Relaxed surfaces of Cu2O3 (Fdd2)

Miller indices refer to the conventional cell with roughly a = 11.9 Å, b = 9.8 Å, c = 3.5 Å. A slab's termination, or an adsorbate's site, needn't be the most stable one. Unless it was free, the lattice is the bulk crystal's, which may come from another functional.

A (011) slab (28 Cu and 42 O atoms), relaxed in r2SCAN with the first 22 atoms held:
70
Lattice="5.0888 0 0 0 11.8759 0 0 0 25.4905" pbc="T T F"
Cu 3.299 6.495 11.029
Cu 0.754 8.35 11.029
O 1.646 6.909 11.818
O 4.19 7.936 11.818
O 4.514 3.94 11.935
Cu 0.615 5.381 11.895
Cu 3.159 9.464 11.895
O 1.97 10.905 11.935
O 4.298 0 12.026
O 1.754 2.969 12.026
Cu 2.715 0.557 12.651
Cu 0.171 2.412 12.651
O 1.062 0.971 13.439
O 3.607 1.998 13.439
Cu 2.576 3.526 13.516
Cu 0.031 11.319 13.516
O 1.386 4.967 13.556
O 3.715 5.938 13.647
O 1.17 8.907 13.647
O 3.931 9.878 13.556
Cu 2.131 6.495 14.272
Cu 4.676 8.35 14.272
O 2.073 9.796 6.876
O 3.268 9.204 7.037
O 0.73 5.741 7.31
Cu 1.893 8.244 7.828
Cu 4.436 6.465 8.067
O 0.159 8.098 8.383
O 2.704 6.778 8.557
Cu 1.7 5.243 8.719
Cu 4.26 9.64 8.666
O 2.914 2.981 8.794
O 0.568 3.852 8.847
O 0.357 11.86 8.786
O 3.136 11 8.856
Cu 3.905 0.576 9.494
Cu 1.36 2.411 9.486
O 2.239 0.971 10.238
O 4.795 2 10.247
Cu 1.241 11.301 10.243
Cu 3.781 3.534 10.261
O 0.027 9.879 10.323
O 2.569 4.941 10.358
O 4.884 5.973 10.376
O 2.34 8.894 10.394
O 0.487 6.873 15.04
Cu 4.53 5.359 15.112
O 3.011 7.917 15.092
Cu 2.004 9.488 15.142
O 3.308 3.953 15.204
O 0.832 10.945 15.183
O 0.56 2.909 15.284
O 3.148 0.069 15.355
Cu 4.062 2.396 15.929
Cu 1.555 0.608 15.955
O 0.048 8.777 16.622
Cu 1.389 3.568 16.724
O 4.998 1.022 16.758
O 2.442 2.038 16.779
O 0.111 4.931 16.815
O 2.831 9.88 16.832
Cu 4.046 11.319 16.777
Cu 3.635 8.294 17.44
Cu 1.108 6.26 17.771
Cu 3.634 5.465 17.981
Cu 1.005 9.347 18.003
O 2.121 4.585 18.085
O 0.015 10.761 18.15
O 4.566 6.982 18.317
O 2.038 7.836 18.262
